Relaxed structures: Fm-3m TiN(100) on P2/c InTaO4(110)

9 cells of TiN(100) on 2 of InTaO4(110), with [011] along [1-11]; the film is strained by +1.5% and −4.9% in the plane and +0.8% along its normal. The learned potential PET-MAD placed the film on the substrate, for up to three pairs of terminations. DFT then relaxed up to 6 Å on each side of the interface, with the rest of the substrate held and the rest of the film rigid, and the same atoms of each slab alone.

The interface (20 In, 54 N, 80 O, 20 Ta and 54 Ti atoms), relaxed in r2SCAN+rVV10:
228
Lattice="5.0499 7.5374 0 -5.2742 7.5374 0 0 0 44.8" pbc="T T F"
O 1.809 4.595 6.831
O -3.924 8.64 6.773
O 1.238 8.64 6.773
O 1.697 12.132 6.831
In -3.564 6.629 7.411
In 1.598 6.629 7.411
Ta 1.328 2.865 7.495
Ta 1.216 10.402 7.495
O -0.392 3.231 7.915
O -0.504 10.768 7.915
O -1.712 7.229 8.043
O 3.45 7.23 8.043
O -3.067 10.137 9.12
O 2.095 10.137 9.12
O 0.575 6.267 9.219
O 0.463 13.804 9.219
In -1.111 3.436 9.842
Ta -1.109 7.185 9.778
Ta 4.053 7.185 9.778
In -1.223 10.973 9.842
O -0.275 1.384 10.025
O -0.387 8.922 10.025
O -2.047 5.309 10.05
O 3.115 5.309 10.05
O -2.773 7.572 10.824
O 2.389 7.572 10.824
O 0.684 3.963 10.891
O 0.572 11.5 10.891
Ta -3.699 5.675 11.085
Ta 1.463 5.675 11.085
In -3.788 9.403 11.103
In 1.375 9.403 11.103
O -0.171 6.632 11.622
O -0.283 14.17 11.622
O -1.909 2.865 11.788
O -2.021 10.402 11.788
O -2.953 5.548 12.815
O 2.209 5.548 12.815
O 0.518 1.784 12.973
O 0.406 9.321 12.973
Ta -1.122 2.767 13.506
In -1.178 6.556 13.489
In 3.984 6.556 13.489
Ta -1.234 10.304 13.506
O -0.372 4.492 13.698
O -2.175 8.416 13.73
O 2.987 8.416 13.73
O -0.484 12.03 13.698
O -4.566 7.04 14.6
O 0.596 7.04 14.6
O -2.875 10.655 14.568
O 2.287 10.655 14.568
In 1.403 4.977 14.809
Ta -3.816 8.766 14.792
Ta 1.347 8.766 14.792
In 1.291 12.515 14.809
O -0.181 2.212 15.325
O -0.294 9.749 15.325
O -1.985 5.985 15.483
O 3.177 5.985 15.483
O -3.065 8.65 16.525
O 2.097 8.65 16.525
O 0.406 4.886 16.683
O 0.294 12.424 16.683
In -1.178 2.121 17.198
Ta -1.234 5.869 17.215
Ta 3.928 5.87 17.215
In -1.29 9.658 17.198
O -2.175 3.981 17.44
O -0.484 7.595 17.407
O 4.678 7.595 17.407
O -2.287 11.519 17.44
O 0.596 2.606 18.31
O -2.875 6.22 18.277
O 2.287 6.22 18.277
O 0.484 10.143 18.31
Ta 1.347 4.332 18.502
In -3.872 8.08 18.518
In 1.291 8.08 18.518
Ta 1.234 11.869 18.502
O -0.294 5.315 19.034
O -0.406 12.852 19.034
O -2.097 9.088 19.192
O 3.065 9.088 19.192
O 2.159 4.249 20.202
O 1.955 11.765 20.247
O -4.872 7.976 20.411
O 0.311 7.974 20.386
In -1.304 5.218 20.904
Ta -1.326 8.934 20.911
Ta 3.823 8.932 20.916
In -1.331 12.812 20.898
O -0.502 3.142 21.06
O -0.615 10.686 21.134
O -2.286 7.066 21.158
O 2.861 7.074 21.158
O -2.958 9.306 22.002
O 2.198 9.326 22.025
In 1.337 3.631 22.051
O 0.439 5.687 22.096
O 0.371 13.232 22.136
Ta -3.865 7.432 22.344
Ta 1.245 7.42 22.277
In 1.146 11.152 22.251
O -0.399 8.385 22.72
O -0.305 0.782 22.808
O 3.036 4.717 22.83
O -2.118 4.604 22.919
O 0.382 3.266 23.829
O -3.081 7.335 23.994
O 1.904 7.425 24.012
O 0.159 11.113 24.159
Ta -1.073 4.136 24.396
Ta -1.429 11.992 24.471
In 3.732 8.185 24.671
In -1.242 8.337 24.696
O 3.15 10.22 25.287
O -2.696 10.947 25.318
O -1.157 13.663 25.297
O -0.415 5.592 25.352
Ti 2.241 3.519 27.218
N 3.616 8.153 27.185
N 0.248 3.131 27.326
Ti -0.078 5.286 27.265
N -0.999 11.497 27.336
Ti -1.787 2.738 27.352
N -2.1 4.8 27.372
N 1.928 5.642 27.355
Ti 3.95 6.041 27.356
N -4.377 6.475 27.395
N -2.731 8.97 27.393
Ti -0.716 9.365 27.423
N 1.276 9.813 27.389
Ti 0.582 1.025 27.464
Ti -2.397 6.876 27.51
N -0.383 7.313 27.457
Ti 1.603 7.729 27.481
Ti 0.975 11.912 27.495
N 2.243 3.542 29.427
N -0.07 5.22 29.449
N 0.561 1.033 29.453
N -1.752 2.691 29.451
Ti 0.253 3.153 29.48
Ti -2.052 4.764 29.511
Ti 1.928 5.594 29.49
N 3.924 6.062 29.453
Ti -4.406 6.468 29.519
N -2.395 6.89 29.487
Ti -0.378 7.293 29.531
N 1.614 7.722 29.473
Ti 3.611 8.155 29.499
Ti -2.719 9.026 29.52
N -0.707 9.403 29.477
Ti 1.289 9.828 29.508
Ti -1.051 11.506 29.493
N 0.971 11.915 29.473
Ti 0.565 1.024 31.565
Ti -1.752 2.707 31.567
N 0.245 3.123 31.63
Ti 2.245 3.54 31.588
N -2.072 4.795 31.646
Ti -0.073 5.219 31.591
N 1.929 5.629 31.634
Ti 3.928 6.048 31.568
N -4.396 6.467 31.648
Ti -2.393 6.887 31.578
Ti 1.616 7.724 31.563
N 3.612 8.148 31.622
N -2.711 8.985 31.646
Ti -0.715 9.398 31.579
N 1.293 9.823 31.645
N -1.031 11.492 31.638
Ti 0.97 11.917 31.57
N -0.391 7.306 31.656
N 0.563 1.026 33.729
N -1.756 2.701 33.729
N 2.246 3.538 33.729
N -0.073 5.213 33.729
N 3.93 6.051 33.729
N -2.392 6.888 33.729
N 1.61 7.726 33.729
N -0.709 9.401 33.729
N 0.975 11.913 33.729
Ti 0.244 3.121 33.76
Ti -2.075 4.796 33.76
Ti 1.927 5.633 33.76
Ti -4.394 6.471 33.76
Ti -0.392 7.309 33.76
Ti 3.611 8.146 33.76
Ti -2.711 8.983 33.76
Ti 1.292 9.821 33.76
Ti -1.028 11.496 33.76
Ti 0.56 1.025 35.85
Ti -1.759 2.699 35.85
Ti 2.244 3.537 35.85
Ti -0.075 5.212 35.85
Ti 3.927 6.049 35.85
Ti -2.395 6.887 35.85
Ti 1.608 7.724 35.85
Ti -0.711 9.399 35.85
Ti 0.972 11.912 35.85
N 0.244 3.118 35.871
N -2.075 4.793 35.871
N 1.927 5.63 35.871
N -4.394 6.468 35.871
N -0.392 7.305 35.871
N 3.61 8.143 35.871
N -2.711 8.98 35.871
N 1.291 9.818 35.871
N -1.028 11.493 35.871
Ti 0.244 3.118 37.868
Ti -2.076 4.793 37.868
Ti 1.927 5.63 37.868
Ti -4.395 6.468 37.868
Ti -0.392 7.305 37.868
Ti 3.61 8.143 37.868
Ti -2.712 8.98 37.868
Ti 1.291 9.818 37.868
Ti -1.028 11.493 37.868
N 0.561 1.027 38.07
N -1.758 2.702 38.07
N 2.245 3.539 38.07
N -0.074 5.214 38.07
N 3.928 6.052 38.07
N -2.393 6.889 38.07
N 1.609 7.727 38.07
N -0.71 9.402 38.07
N 0.973 11.914 38.07

The strained slab of Fm-3m TiN(100) alone (54 N and 54 Ti atoms), relaxed in r2SCAN+rVV10:
108
Lattice="5.0499 7.5374 0 -5.2742 7.5374 0 0 0 24" pbc="T T F"
N 0.29 3.098 6.625
N -2.029 4.774 6.625
N 1.974 5.611 6.625
N -4.348 6.448 6.625
N -0.345 7.286 6.625
N 3.657 8.124 6.625
N -2.665 8.961 6.625
N 1.338 9.799 6.625
N -0.981 11.473 6.625
Ti 0.609 1.004 6.812
Ti -1.711 2.679 6.812
Ti 2.292 3.517 6.812
Ti -0.027 5.192 6.812
Ti 3.975 6.03 6.812
Ti -2.347 6.867 6.812
Ti 1.656 7.704 6.811
Ti -0.663 9.379 6.812
Ti 1.02 11.892 6.811
N 0.609 1.005 8.796
N -1.711 2.68 8.796
Ti 0.291 3.099 8.845
N 2.292 3.517 8.796
Ti -2.028 4.773 8.845
N -0.027 5.192 8.796
Ti 1.974 5.611 8.845
N 3.975 6.03 8.796
Ti -4.348 6.448 8.845
N -2.346 6.867 8.796
Ti -0.345 7.286 8.845
N 1.656 7.705 8.796
Ti 3.657 8.124 8.845
Ti -2.664 8.961 8.845
N -0.663 9.38 8.796
Ti 1.338 9.799 8.845
Ti -0.981 11.474 8.845
N 1.02 11.892 8.796
Ti 0.609 1.004 10.896
Ti -1.71 2.68 10.896
Ti 2.292 3.517 10.896
Ti -0.027 5.192 10.896
Ti 3.976 6.03 10.896
Ti -2.346 6.867 10.896
Ti 1.656 7.705 10.896
Ti -0.662 9.379 10.896
Ti 1.021 11.892 10.896
N 0.291 3.098 10.968
N -2.028 4.773 10.968
N 1.974 5.611 10.968
N -4.348 6.448 10.968
N -0.345 7.286 10.968
N 3.658 8.124 10.968
N -2.664 8.961 10.968
N 1.338 9.799 10.968
N -0.981 11.473 10.968
N 0.609 1.005 13.05
N -1.71 2.68 13.05
N 2.293 3.517 13.05
N -0.027 5.192 13.05
N 3.976 6.03 13.05
N -2.346 6.867 13.05
N 1.657 7.705 13.05
N -0.662 9.38 13.05
N 1.021 11.892 13.05
Ti 0.291 3.1 13.081
Ti -2.029 4.775 13.081
Ti 1.974 5.612 13.081
Ti -4.348 6.45 13.081
Ti -0.345 7.287 13.081
Ti 3.657 8.125 13.081
Ti -2.664 8.962 13.081
Ti 1.338 9.8 13.081
Ti -0.981 11.475 13.081
Ti 0.607 1.003 15.171
Ti -1.712 2.678 15.171
N 0.29 3.097 15.191
Ti 2.29 3.516 15.171
N -2.029 4.772 15.191
Ti -0.029 5.191 15.171
N 1.973 5.609 15.191
Ti 3.973 6.028 15.171
N -4.348 6.446 15.191
Ti -2.348 6.866 15.171
N -0.346 7.284 15.191
Ti 1.654 7.703 15.171
N 3.657 8.121 15.191
N -2.665 8.959 15.191
Ti -0.665 9.378 15.171
N 1.338 9.796 15.191
N -0.981 11.472 15.191
Ti 1.018 11.891 15.171
Ti 0.29 3.096 17.189
Ti -2.029 4.771 17.189
Ti 1.973 5.609 17.189
Ti -4.348 6.446 17.189
Ti -0.346 7.284 17.189
Ti 3.656 8.121 17.189
Ti -2.665 8.959 17.189
Ti 1.337 9.796 17.189
Ti -0.982 11.471 17.189
N 0.608 1.006 17.39
N -1.711 2.681 17.39
N 2.291 3.518 17.39
N -0.028 5.193 17.39
N 3.975 6.031 17.39
N -2.347 6.868 17.39
N 1.655 7.706 17.39
N -0.664 9.381 17.39
N 1.02 11.893 17.39
